Relaxed structures from a DFT study of these cases:
- an In dangling bond (backed by two As and one O) with added H near the interface of HfO2 on In-terminated InAs(001)
- an In dangling bond (backed by two As and one O) near the interface of HfO2 on In-terminated InAs(001)

They can include metastable forms and reference structures, such as a clean host or a free molecule. Learned potentials proposed many of the starting structures, and made any amorphous part.

A periodic cell (As40H3Hf42In48O95, net moment 1 μB), relaxed in r2SCAN:
228
Lattice="12.2171 0 0 0 12.2171 0 -0.5656 0.4822 28.2393" pbc="T T T"
O 0.862 0.747 0.041
In 12.036 2.77 0.234
In 5.89 3.252 0.182
In 8.625 6.901 0.393
In 9.304 11.923 0.429
In 2.874 0.141 0.687
In 2.765 6.527 0.753
As 10.675 7.972 1.596
As 1.212 4.637 1.702
As 7.351 4.927 1.66
As 7.362 10.797 1.748
As 10.372 1.631 1.841
As 4.574 1.683 1.92
As 4.533 8.038 1.856
As 1.338 10.694 1.984
In 2.9 3.249 3.237
In 8.859 3.361 3.195
In 11.915 6.236 3.195
In 9.006 9.293 3.205
In 12.047 0.14 3.306
In 5.974 0.083 3.401
In 5.898 6.341 3.351
In 2.895 9.281 3.493
As 1.362 1.714 4.792
As 7.407 1.802 4.801
As 10.448 4.738 4.805
As 4.345 4.794 4.832
As 1.27 7.689 4.829
As 7.507 7.819 4.833
As 10.489 10.819 4.817
As 4.424 10.854 4.959
In 9.283 0.531 6.055
In 12.075 3.263 6.321
In 2.844 0.197 6.377
In 5.867 3.282 6.386
In 2.8 6.245 6.409
In 8.97 6.269 6.374
In 5.903 9.232 6.383
In 12.034 9.289 6.365
H 8.223 11.42 7.343
As 4.338 1.743 7.902
As 10.589 1.738 7.928
As 7.402 4.795 7.9
As 4.358 7.755 7.919
As 10.501 7.777 7.906
As 1.375 10.801 7.87
As 1.285 4.762 7.964
As 7.263 10.6 8.216
In 8.975 3.28 9.36
In -0.175 12.268 9.397
In 5.79 0.222 9.48
In 2.818 3.239 9.479
In 5.865 6.268 9.489
In 12.008 6.318 9.516
In 2.869 9.288 9.473
In 9.044 9.151 9.614
As 7.464 1.722 10.822
As 1.262 1.653 10.914
As 4.292 4.813 11.025
As 10.411 4.801 10.98
As 10.652 10.699 11.004
As 4.398 10.799 11.004
As 7.388 7.722 11.098
As 1.327 7.835 11.073
In 8.943 12.252 12.202
In 5.994 3.314 12.34
In 11.92 3.187 12.399
In 2.803 12.348 12.412
In 5.951 9.34 12.643
In 8.916 6.24 12.667
In 2.785 6.324 12.67
In -0.015 9.357 12.813
As 4.498 1.668 13.675
As 10.211 1.687 13.742
As 1.233 4.58 14.036
As 7.735 10.788 13.957
As 7.329 4.673 14.175
As 10.572 7.652 14.199
As 4.276 7.957 14.201
As 1.505 11.07 14.285
In 6.01 12.354 15.123
In 3.091 3.16 15.244
In 11.805 0.439 15.328
In 8.514 2.703 15.52
In 11.509 5.529 15.529
In 5.588 6.107 15.506
In 9.411 9.418 15.759
In 3.234 9.74 15.961
O 3.905 4.912 16.073
O 11.053 10.803 16.057
O 10.054 4.129 16.151
O 5.173 10.812 16.234
O 6.682 1.689 16.46
O 2.735 1.706 16.625
O -0.143 2.02 16.791
H 8.178 9.335 16.965
O 9.432 1.678 17.201
O 1.559 9.254 17.324
O 10.877 8.364 17.58
O 11.779 5.369 17.704
O 5.606 6.345 17.665
O 8.424 6.543 17.663
Hf -0.268 10.122 17.743
Hf 10.701 3.222 17.841
O 4.126 9.064 17.824
Hf 1.452 1.7 18.029
Hf 3.859 5.299 18.078
Hf 5.683 10.37 18.184
Hf 5.832 1.823 18.284
O 4.688 3.37 18.307
O 0.781 11.949 18.289
Hf 10.231 6.722 18.506
O 7.528 11.401 18.545
O 4.9 12.292 18.498
O 2.268 3.922 18.558
O 10.116 10.902 18.635
O 2.286 6.546 18.705
Hf 9.076 0.498 18.819
Hf 7.068 6.809 19.007
O 6.898 8.885 19.025
Hf 2.571 8.682 19.088
O 0.103 3.09 19.215
O 9.741 4.599 19.166
O 7.548 2.037 19.277
Hf 0.757 5.166 19.447
O 2.586 1.291 19.688
O 10.021 2.129 19.66
O 0.453 9.626 19.684
Hf 8.635 9.961 19.73
O 2.891 10.598 19.76
O 9.022 7.784 19.869
O 11.752 6.874 19.978
O 4.353 5.12 20.058
O 7.222 5.076 20.085
Hf 3.458 3.23 20.239
O 4.335 7.913 20.184
O 5.327 10.465 20.248
Hf 8.461 3.509 20.332
O 5.037 1.907 20.428
Hf 1.216 11.513 20.402
Hf 4.228 12.134 20.461
O 11.717 12.531 20.574
O 8.982 11.853 20.77
O 2.131 4.922 20.997
Hf 11.533 2.384 21.111
O 1.836 7.869 21.12
O 10.219 9.542 21.247
Hf -0.062 8.424 21.274
O -0.297 4.547 21.392
Hf 3.456 6.519 21.417
O 6.876 7.307 21.474
Hf 5.611 8.91 21.49
O 7.67 9.767 21.697
O 1.231 2.534 21.822
O 2.641 12.176 21.834
O 5.804 12.361 21.892
O 9.72 3.24 22.001
O 6.968 3.296 22.035
O 8.874 5.856 22.043
Hf 8.873 7.96 22.014
Hf 10.569 11.519 22.089
O 0.399 10.467 22.172
O 3.725 2.937 22.282
Hf 6.897 5.315 22.333
O 4.993 5.624 22.518
Hf 5.502 1.977 22.589
O 11.194 1.173 22.717
O 10.852 7.45 22.651
Hf 10.56 5.109 22.809
O 4.221 8.073 22.773
Hf 1.413 4.478 22.889
Hf 7.159 11.42 23.129
Hf 2.316 1.466 23.218
O 5.587 10.122 23.222
O 2.729 5.891 23.325
O 9.038 12.271 23.429
O 0.086 5.657 23.833
Hf 9.837 1.963 23.977
O 8.602 8.068 23.975
O 10.842 10.63 24.045
O 4.082 1.068 24.09
O 6.696 1.075 24.073
O 11.108 3.526 24.125
O 1.886 3.17 24.323
O 6.854 5.363 24.348
O 1.022 0.437 24.355
Hf 4.528 6.155 24.434
Hf 0.728 10.602 24.365
Hf 4.267 9.27 24.543
O 9.83 5.749 24.678
O 0.386 8.597 24.689
O 2.747 10.593 24.707
Hf 10.592 7.841 24.805
O 8.387 3.047 24.875
O 7.756 10.547 24.942
O 5.76 7.83 25.058
O 3.196 7.667 25.256
O 4.14 4.55 25.433
O 10.634 0.969 25.529
Hf 9.604 11.221 25.639
Hf 11.588 4.826 25.713
Hf 7.474 8.604 25.708
Hf 7.001 1.84 25.927
Hf 8.256 4.891 25.878
O 9.71 9.152 26.04
O 5.06 10.456 26.034
Hf 3.922 12.263 25.982
Hf 1.356 7.384 26.091
O 1.377 5.353 26.18
Hf 0.332 1.01 26.292
Hf 2.532 3.677 26.291
O 11.529 6.836 26.252
O 0.223 11.118 26.316
O 2.427 1.445 26.517
O 8.212 0.505 26.627
O 0.273 3.137 26.562
O 8.104 6.779 26.599
O 5.276 1.288 26.681
O 6.91 3.655 26.955
O 10.033 4.351 26.963
H 2.908 6.725 27.403
O 1.023 8.461 27.734
O 6.931 8.924 27.65
O 10.083 11.198 27.657
O 3.511 11.492 27.839
O 3.359 4.07 27.997
In -0.413 10.017 28.15
In 5.171 10.106 28.194

A periodic cell (As40H3Hf42In48O95, charge +1), relaxed in r2SCAN:
228
Lattice="12.2171 0 0 0 12.2171 0 -0.5656 0.4822 28.2393" pbc="T T T"
O 0.843 0.744 0.035
In 12.014 2.76 0.224
In 5.886 3.231 0.173
In 8.616 6.881 0.398
In 9.298 11.913 0.433
In 2.861 0.138 0.674
In 2.755 6.514 0.752
As 10.662 7.96 1.604
As 1.198 4.625 1.703
As 7.374 4.87 1.669
As 7.356 10.784 1.756
As 10.362 1.622 1.851
As 4.559 1.674 1.922
As 4.526 8.024 1.862
As 1.297 10.713 1.978
In 2.884 3.237 3.236
In 11.9 6.221 3.195
In 9.022 9.307 3.213
In 12.002 0.134 3.343
In 8.853 3.303 3.26
In 5.887 6.281 3.309
In 6.002 0.11 3.397
In 2.848 9.279 3.45
As 1.349 1.706 4.803
As 10.438 4.737 4.825
As 4.335 4.775 4.838
As 1.264 7.676 4.827
As 7.513 7.764 4.802
As 7.445 1.73 4.881
As 10.45 10.831 4.856
As 4.373 10.894 4.916
In 5.622 8.984 6.106
In 12.035 3.226 6.326
In 12.005 9.276 6.333
In 2.801 0.193 6.412
In 9.043 0.241 6.354
In 5.861 3.239 6.362
In 2.763 6.205 6.407
In 8.951 6.24 6.412
H 6.957 10.043 7.344
As 4.323 1.737 7.913
As 10.562 1.704 7.91
As 7.39 4.747 7.91
As 10.491 7.777 7.909
As 1.329 10.791 7.876
As 1.254 4.738 7.972
As 4.319 7.716 7.956
As 7.71 11.062 8.21
In 8.998 3.249 9.367
In -0.179 12.309 9.409
In 5.798 0.227 9.477
In 2.82 3.253 9.486
In 5.909 6.261 9.49
In 11.998 6.318 9.518
In 2.844 9.316 9.473
In 9.105 9.221 9.613
As 7.458 1.732 10.845
As 1.278 1.669 10.929
As 4.302 4.834 11.023
As 10.407 4.801 10.982
As 4.411 10.796 10.987
As 1.327 7.836 11.072
As 7.411 7.777 11.058
As 10.694 10.729 11.053
In 8.931 12.252 12.226
In 11.923 3.196 12.405
In 5.989 3.324 12.351
In 2.825 12.355 12.403
In 8.917 6.269 12.638
In 5.967 9.357 12.64
In 2.788 6.332 12.671
In 0.008 9.357 12.831
As 4.506 1.67 13.682
As 10.215 1.694 13.744
As 1.247 4.581 14.035
As 7.747 10.775 13.979
As 7.34 4.699 14.16
As 10.581 7.649 14.188
As 4.288 7.964 14.186
As 1.521 11.081 14.277
In 6.02 12.352 15.125
In 11.8 0.437 15.333
In 3.103 3.163 15.253
In 8.522 2.723 15.518
In 11.527 5.535 15.527
In 5.594 6.114 15.504
In 9.452 9.367 15.818
In 3.237 9.738 15.962
O 11.075 10.792 16.046
O 10.072 4.137 16.137
O 3.914 4.921 16.063
O 5.156 10.816 16.225
O 6.696 1.705 16.442
O 2.737 1.703 16.619
O -0.137 2.013 16.784
H 8.147 9.329 16.943
O 9.436 1.691 17.189
O 1.569 9.256 17.314
O 10.869 8.368 17.558
O 11.789 5.375 17.692
O 5.615 6.35 17.651
O 8.429 6.547 17.655
Hf -0.251 10.132 17.746
Hf 10.712 3.227 17.836
O 4.133 9.059 17.816
Hf 1.459 1.699 18.028
Hf 3.865 5.305 18.074
Hf 5.686 10.372 18.182
Hf 5.842 1.828 18.275
O 4.697 3.374 18.295
O 0.786 11.947 18.282
O 2.278 3.926 18.549
Hf 10.234 6.72 18.505
O 7.533 11.404 18.53
O 4.91 12.297 18.489
O 10.119 10.897 18.616
O 2.291 6.548 18.699
Hf 9.083 0.499 18.807
Hf 7.075 6.813 19.003
O 6.904 8.89 19.018
Hf 2.58 8.682 19.088
O 0.112 3.093 19.206
O 9.75 4.605 19.154
O 7.558 2.04 19.266
Hf 0.766 5.167 19.444
O 10.03 2.132 19.647
O 2.597 1.298 19.683
O 0.462 9.621 19.679
Hf 8.639 9.965 19.728
O 2.896 10.604 19.748
O 9.025 7.784 19.863
O 4.362 5.126 20.049
O 11.757 6.875 19.969
O 7.231 5.079 20.077
Hf 3.471 3.232 20.232
O 4.337 7.918 20.181
O 5.332 10.467 20.241
Hf 8.468 3.511 20.325
O 5.05 1.911 20.417
Hf 1.222 11.506 20.411
Hf 4.236 12.139 20.454
O 11.727 12.53 20.567
O 8.994 11.856 20.751
O 2.14 4.918 20.992
Hf 11.539 2.381 21.106
O 1.839 7.866 21.116
O 10.223 9.542 21.24
Hf -0.059 8.421 21.273
O -0.292 4.548 21.385
Hf 3.461 6.519 21.417
O 6.878 7.31 21.47
Hf 5.614 8.913 21.489
O 7.673 9.772 21.695
O 1.232 2.532 21.822
O 2.648 12.174 21.83
O 5.805 12.362 21.891
O 9.725 3.239 21.993
O 6.976 3.296 22.028
O 8.879 5.858 22.04
Hf 8.875 7.962 22.013
Hf 10.569 11.518 22.085
O 0.403 10.464 22.169
O 3.73 2.927 22.275
Hf 6.901 5.314 22.329
O 4.996 5.619 22.516
Hf 5.51 1.977 22.587
O 10.855 7.449 22.648
O 11.194 1.17 22.711
Hf 10.564 5.107 22.805
O 4.225 8.071 22.771
Hf 1.418 4.475 22.886
Hf 7.154 11.418 23.139
Hf 2.321 1.463 23.217
O 5.585 10.12 23.221
O 2.733 5.888 23.322
O 9.035 12.268 23.416
O 0.088 5.652 23.83
Hf 9.835 1.961 23.969
O 8.603 8.066 23.975
O 10.84 10.629 24.041
O 4.083 1.066 24.097
O 6.694 1.071 24.076
O 11.106 3.522 24.122
O 1.891 3.167 24.322
O 6.858 5.36 24.345
O 1.025 0.435 24.354
Hf 4.531 6.15 24.433
Hf 0.728 10.6 24.365
Hf 4.266 9.266 24.544
O 9.831 5.745 24.677
O 0.387 8.595 24.689
O 2.745 10.589 24.712
Hf 10.593 7.838 24.803
O 8.386 3.04 24.875
O 7.757 10.543 24.948
O 5.763 7.828 25.057
O 3.198 7.661 25.257
O 4.141 4.547 25.434
O 10.629 0.965 25.523
Hf 9.606 11.216 25.64
Hf 11.59 4.822 25.71
Hf 7.476 8.597 25.712
Hf 7.002 1.836 25.93
Hf 8.256 4.886 25.872
O 9.714 9.147 26.042
O 5.06 10.454 26.037
Hf 3.922 12.262 25.985
Hf 1.356 7.382 26.09
O 1.379 5.352 26.179
O 11.531 6.831 26.25
Hf 0.327 1.01 26.285
Hf 2.532 3.676 26.29
O 0.213 11.116 26.314
O 2.424 1.436 26.53
O 8.211 0.501 26.634
O 0.275 3.135 26.561
O 8.103 6.771 26.604
O 5.274 1.29 26.692
O 6.91 3.652 26.953
O 10.036 4.342 26.963
H 2.907 6.724 27.406
O 1.016 8.456 27.739
O 6.921 8.906 27.659
O 10.075 11.188 27.661
O 3.51 11.483 27.845
O 3.358 4.067 27.999
In -0.421 10.009 28.141
In 5.167 10.097 28.193

A periodic cell (As40H3Hf42In48O95, charge +1), relaxed in r2SCAN:
228
Lattice="12.2171 0 0 0 12.2171 0 -0.5656 0.4822 28.2393" pbc="T T T"
O 0.798 0.8 0.243
In 11.914 2.917 0.221
In 5.895 3.251 0.185
In 8.601 6.848 0.387
In 9.23 11.88 0.407
In 2.953 0.091 0.694
In 2.772 6.504 0.735
As 10.664 7.921 1.57
As 1.213 4.639 1.713
As 7.358 4.884 1.701
As 10.217 1.685 1.753
As 7.328 10.781 1.771
As 4.588 1.686 1.936
As 4.541 8.001 1.853
As 1.385 10.535 1.922
In 0.137 0.438 2.573
In 11.93 6.236 3.205
In 8.986 9.235 3.151
In 2.91 3.25 3.259
In 8.826 3.349 3.324
In 5.987 0.113 3.442
In 5.89 6.313 3.367
In 2.965 9.249 3.542
As 1.313 1.661 4.677
As 10.456 4.764 4.824
As 1.312 7.663 4.832
As 7.484 7.803 4.829
As 7.438 1.743 4.9
As 4.349 4.778 4.851
As 10.307 10.667 5.013
As 4.453 10.852 4.98
H 9.4 9.795 5.871
In 2.819 0.195 6.322
In 12.048 3.203 6.266
In 5.86 3.249 6.396
In 2.828 6.233 6.439
In 8.962 6.285 6.396
In -0.095 9.244 6.398
In 6.002 9.311 6.447
In 8.953 0.269 6.466
As 4.307 1.721 7.897
As 10.582 1.718 7.903
As 1.269 4.723 7.931
As 7.402 4.78 7.906
As 4.399 7.783 7.904
As 10.523 7.771 7.923
As 1.39 10.827 7.887
As 7.486 10.867 7.99
In 5.833 0.16 9.399
In 8.997 3.262 9.358
In -0.181 12.301 9.406
In 2.814 3.24 9.472
In 5.882 6.285 9.483
In 12.004 6.284 9.512
In 2.898 9.297 9.466
In 9.016 9.268 9.5
As 7.439 1.717 10.794
As 1.27 1.665 10.927
As 4.294 4.826 11.011
As 10.407 4.794 10.989
As 1.334 7.83 11.045
As 7.417 7.783 11.038
As 10.647 10.711 10.995
As 4.42 10.81 10.989
In 8.925 12.263 12.187
In 5.986 3.307 12.32
In 11.917 3.188 12.409
In 2.822 12.353 12.397
In 8.912 6.281 12.626
In 5.966 9.349 12.621
In 2.785 6.332 12.659
In -0.018 9.351 12.779
As 4.498 1.674 13.679
As 10.201 1.686 13.74
As 1.237 4.587 14.034
As 7.737 10.794 13.957
As 7.329 4.693 14.139
As 10.571 7.659 14.185
As 4.287 7.962 14.184
As 1.5 11.067 14.255
In 6.008 12.355 15.121
In 3.089 3.163 15.249
In 11.797 0.433 15.322
In 8.512 2.727 15.511
In 11.515 5.541 15.525
In 5.584 6.103 15.496
In 9.418 9.411 15.766
In 3.223 9.735 15.954
O 10.063 4.138 16.14
O 3.903 4.916 16.071
O 11.056 10.803 16.057
O 5.147 10.82 16.229
O 6.68 1.705 16.449
O 2.724 1.708 16.625
O -0.154 2.008 16.79
H 8.164 9.33 16.948
O 9.414 1.697 17.2
O 1.555 9.263 17.322
O 10.869 8.369 17.576
O 11.777 5.377 17.7
O 5.606 6.346 17.654
O 8.422 6.548 17.661
Hf -0.272 10.129 17.749
Hf 10.698 3.228 17.837
O 4.116 9.07 17.82
Hf 1.443 1.699 18.031
Hf 3.855 5.304 18.077
Hf 5.672 10.378 18.181
Hf 5.827 1.828 18.277
O 4.683 3.373 18.307
O 0.774 11.95 18.296
Hf 10.227 6.727 18.508
O 7.52 11.406 18.539
O 4.891 12.3 18.5
O 2.264 3.927 18.558
O 10.107 10.906 18.636
O 2.281 6.55 18.71
Hf 9.068 0.504 18.814
Hf 7.064 6.814 19
O 6.89 8.891 19.022
Hf 2.566 8.686 19.089
O 0.097 3.091 19.215
O 9.736 4.601 19.162
O 7.54 2.037 19.278
Hf 0.753 5.168 19.448
O 2.573 1.296 19.697
O 10.015 2.131 19.657
O 0.445 9.629 19.69
Hf 8.625 9.968 19.732
O 2.88 10.602 19.771
O 9.015 7.79 19.87
O 11.745 6.878 19.981
O 4.349 5.125 20.057
O 7.22 5.08 20.083
Hf 3.452 3.234 20.238
O 4.326 7.916 20.18
O 5.319 10.473 20.244
Hf 8.458 3.507 20.33
O 5.027 1.914 20.43
Hf 1.205 11.517 20.414
Hf 4.215 12.14 20.464
O 11.701 12.53 20.578
O 8.966 11.859 20.775
O 2.128 4.916 21
Hf 11.522 2.383 21.115
O 1.829 7.87 21.125
Hf -0.067 8.427 21.277
O 10.211 9.546 21.256
O -0.299 4.55 21.388
Hf 3.447 6.521 21.416
O 6.867 7.311 21.469
Hf 5.603 8.915 21.482
O 7.662 9.768 21.699
O 1.209 2.531 21.847
O 2.624 12.183 21.85
O 5.78 12.364 21.899
O 9.717 3.24 22.001
O 6.953 3.296 22.028
O 8.866 5.86 22.045
Hf 8.865 7.963 22.014
Hf 10.558 11.521 22.092
O 0.39 10.479 22.188
O 3.699 2.929 22.289
Hf 6.884 5.316 22.31
O 4.982 5.622 22.52
Hf 5.483 1.985 22.588
O 11.198 1.166 22.73
O 10.846 7.45 22.654
Hf 10.556 5.112 22.799
O 4.213 8.077 22.765
Hf 1.413 4.469 22.894
Hf 7.148 11.425 23.123
Hf 2.283 1.458 23.245
O 5.581 10.123 23.217
O 2.723 5.888 23.329
O 9.03 12.279 23.451
O 0.086 5.66 23.833
Hf 9.86 1.954 24.006
O 8.604 8.066 23.983
O 4.047 1.074 24.123
O 6.668 1.074 24.071
O 11.121 3.524 24.115
O 10.84 10.65 24.059
O 1.884 3.173 24.348
O 6.846 5.356 24.337
Hf 4.515 6.144 24.436
Hf 0.715 10.624 24.391
O 1.012 0.468 24.461
Hf 4.258 9.267 24.531
O 9.826 5.737 24.671
O 0.376 8.613 24.703
O 2.74 10.598 24.713
Hf 10.59 7.835 24.804
O 8.39 3.032 24.877
O 7.752 10.533 24.932
O 5.752 7.825 25.053
O 3.191 7.664 25.249
O 4.126 4.544 25.446
O 10.642 0.967 25.571
Hf 9.587 11.22 25.635
Hf 11.595 4.813 25.694
Hf 7.462 8.596 25.699
Hf 8.231 4.891 25.844
Hf 6.978 1.838 25.918
O 5.066 10.453 26.02
Hf 3.914 12.239 25.983
Hf 1.354 7.368 26.076
O 9.727 9.156 26.052
O 1.37 5.333 26.19
O 11.527 6.82 26.242
Hf 2.525 3.665 26.317
Hf 0.304 0.987 26.422
O 0.218 11.104 26.366
O 8.184 0.49 26.606
O 2.391 1.398 26.642
O 0.247 3.113 26.603
O 8.092 6.769 26.589
O 5.255 1.285 26.684
O 6.897 3.659 26.942
O 10.029 4.376 26.957
H 2.916 6.715 27.385
O 1.017 8.425 27.724
O 6.933 8.902 27.653
O 10.076 11.216 27.664
O 3.545 11.439 27.842
O 3.364 4.079 28.01
In -0.481 9.924 28.105
In 5.183 10.07 28.192

A periodic cell (As40H3Hf42In48O95, charge +1), relaxed in r2SCAN:
228
Lattice="12.2171 0 0 0 12.2171 0 -0.5656 0.4822 28.2393" pbc="T T T"
O 0.847 0.747 0.038
In 12.014 2.773 0.218
In 5.89 3.26 0.184
In 8.608 6.881 0.398
In 9.29 11.898 0.433
In 2.865 0.147 0.678
In 2.758 6.52 0.746
As 10.668 7.967 1.577
As 1.207 4.628 1.7
As 7.364 4.895 1.7
As 10.347 1.636 1.822
As 4.551 8.02 1.831
As 7.359 10.789 1.781
As 4.569 1.683 1.919
As 1.321 10.714 2.006
In 2.899 3.249 3.235
In 11.881 6.221 3.159
In 9.029 9.27 3.21
In 12.011 0.186 3.299
In 8.841 3.295 3.26
In 5.976 0.113 3.423
In 5.897 6.333 3.354
In 2.945 9.295 3.445
As 1.358 1.721 4.799
As 10.45 4.726 4.805
As 4.343 4.788 4.842
As 1.329 7.641 4.769
As 7.481 7.843 4.837
As 10.419 10.895 4.812
As 7.451 1.72 4.894
As 4.428 10.857 4.968
In 0.123 9.592 5.985
In 12.037 3.226 6.33
In 8.87 6.194 6.308
In 2.869 0.228 6.378
In 8.963 0.188 6.436
In 5.861 3.235 6.363
In 2.833 6.249 6.437
In 5.97 9.324 6.438
H 11.074 8.561 7.336
As 4.342 1.744 7.934
As 10.536 1.702 7.892
As 7.37 4.75 7.918
As 4.398 7.783 7.907
As 1.39 10.841 7.9
As 1.274 4.758 7.953
As 7.476 10.845 7.986
As 10.251 7.548 8.141
In 5.855 0.166 9.411
In 8.981 3.242 9.364
In 11.993 12.313 9.396
In 2.807 3.244 9.482
In 5.86 6.271 9.487
In 2.898 9.28 9.465
In -0.16 6.25 9.606
In 8.893 9.293 9.617
As 7.441 1.713 10.824
As 1.255 1.655 10.916
As 4.281 4.821 11.027
As 10.388 4.774 11.006
As 10.638 10.703 10.998
As 4.411 10.812 10.978
As 7.348 7.752 11.103
As 1.339 7.855 11.08
In 8.914 12.246 12.212
In 5.975 3.303 12.335
In 11.907 3.166 12.419
In 2.815 12.353 12.39
In 2.781 6.325 12.68
In 8.901 6.267 12.651
In 5.924 9.362 12.657
In -0.032 9.365 12.811
As 4.492 1.663 13.682
As 10.197 1.671 13.749
As 1.234 4.57 14.031
As 7.735 10.768 13.973
As 7.322 4.683 14.151
As 10.571 7.647 14.188
As 4.266 7.956 14.204
As 1.502 11.076 14.26
In 6.013 12.348 15.122
In 11.794 0.431 15.335
In 3.096 3.161 15.253
In 8.512 2.719 15.517
In 11.521 5.531 15.525
In 5.589 6.106 15.504
In 9.447 9.361 15.825
In 3.222 9.736 15.963
O 11.068 10.787 16.048
O 10.062 4.136 16.134
O 3.905 4.918 16.063
O 5.143 10.815 16.224
O 6.686 1.702 16.441
O 2.729 1.702 16.62
O -0.145 2.012 16.784
H 8.134 9.34 16.939
O 9.427 1.692 17.191
O 1.56 9.257 17.316
O 10.86 8.369 17.555
O 11.782 5.376 17.69
O 5.61 6.347 17.651
O 8.423 6.551 17.654
Hf -0.258 10.134 17.749
Hf 10.703 3.227 17.835
O 4.125 9.06 17.818
Hf 1.45 1.701 18.029
Hf 3.859 5.305 18.074
Hf 5.678 10.373 18.18
Hf 5.835 1.828 18.275
O 4.69 3.373 18.295
O 0.778 11.948 18.281
O 2.271 3.926 18.55
Hf 10.227 6.721 18.505
O 7.525 11.405 18.532
O 4.902 12.297 18.489
O 10.111 10.898 18.618
O 2.285 6.549 18.699
Hf 9.075 0.501 18.809
Hf 7.069 6.814 19.002
O 6.897 8.891 19.018
Hf 2.574 8.682 19.091
O 0.104 3.094 19.204
O 9.742 4.606 19.152
O 7.55 2.041 19.267
Hf 0.76 5.169 19.443
O 10.023 2.134 19.648
O 2.588 1.296 19.683
O 0.455 9.623 19.681
Hf 8.631 9.967 19.73
O 2.89 10.604 19.75
O 9.019 7.787 19.863
O 4.355 5.125 20.049
O 11.752 6.879 19.968
O 7.226 5.081 20.077
Hf 3.463 3.232 20.232
O 4.332 7.918 20.181
O 5.326 10.468 20.241
Hf 8.461 3.512 20.325
O 5.042 1.912 20.417
Hf 1.218 11.51 20.412
Hf 4.23 12.14 20.455
O 11.72 12.532 20.566
O 8.987 11.858 20.753
O 2.134 4.921 20.991
Hf 11.533 2.384 21.106
O 1.835 7.868 21.117
O 10.218 9.545 21.241
Hf -0.063 8.423 21.273
O -0.298 4.551 21.384
Hf 3.457 6.52 21.416
O 6.874 7.311 21.468
Hf 5.61 8.915 21.489
O 7.668 9.773 21.695
O 1.228 2.535 21.82
O 2.643 12.176 21.831
O 5.801 12.364 21.892
O 9.72 3.241 21.993
O 6.971 3.298 22.027
O 8.874 5.86 22.038
Hf 8.871 7.964 22.012
Hf 10.565 11.52 22.085
O 0.399 10.467 22.169
O 3.726 2.932 22.275
Hf 6.897 5.316 22.327
O 4.993 5.622 22.515
Hf 5.505 1.98 22.588
O 10.851 7.452 22.648
O 11.191 1.173 22.711
Hf 10.559 5.11 22.804
O 4.222 8.073 22.771
Hf 1.413 4.478 22.885
Hf 7.152 11.423 23.139
Hf 2.318 1.468 23.216
O 5.582 10.123 23.221
O 2.729 5.891 23.321
O 9.033 12.271 23.418
O 0.085 5.656 23.828
Hf 9.834 1.963 23.971
O 8.599 8.068 23.973
O 10.84 10.634 24.044
O 4.08 1.071 24.095
O 6.692 1.075 24.077
O 11.104 3.526 24.121
O 1.887 3.172 24.322
O 6.857 5.362 24.343
O 1.022 0.441 24.354
Hf 4.528 6.156 24.431
Hf 0.727 10.605 24.364
Hf 4.265 9.271 24.544
O 9.828 5.75 24.676
O 0.384 8.6 24.687
O 2.745 10.594 24.71
Hf 10.591 7.843 24.802
O 8.385 3.042 24.878
O 7.754 10.547 24.946
O 5.76 7.831 25.058
O 3.194 7.666 25.253
O 4.141 4.552 25.431
O 10.629 0.968 25.524
Hf 9.603 11.218 25.641
Hf 11.589 4.828 25.706
Hf 7.475 8.601 25.71
Hf 7 1.838 25.933
Hf 8.253 4.889 25.872
O 9.706 9.149 26.038
O 5.059 10.459 26.036
Hf 3.918 12.265 25.984
Hf 1.353 7.388 26.088
O 1.378 5.357 26.176
O 11.53 6.837 26.248
Hf 0.327 1.017 26.286
Hf 2.534 3.682 26.29
O 0.224 11.123 26.317
O 2.424 1.445 26.529
O 8.208 0.499 26.635
O 0.273 3.141 26.561
O 8.096 6.772 26.604
O 5.274 1.287 26.687
O 6.908 3.657 26.959
O 10.036 4.35 26.961
H 2.906 6.725 27.399
O 1.021 8.464 27.737
O 6.93 8.918 27.657
O 10.084 11.191 27.661
O 3.512 11.491 27.847
O 3.361 4.08 27.997
In -0.396 10.034 28.149
In 5.184 10.121 28.192
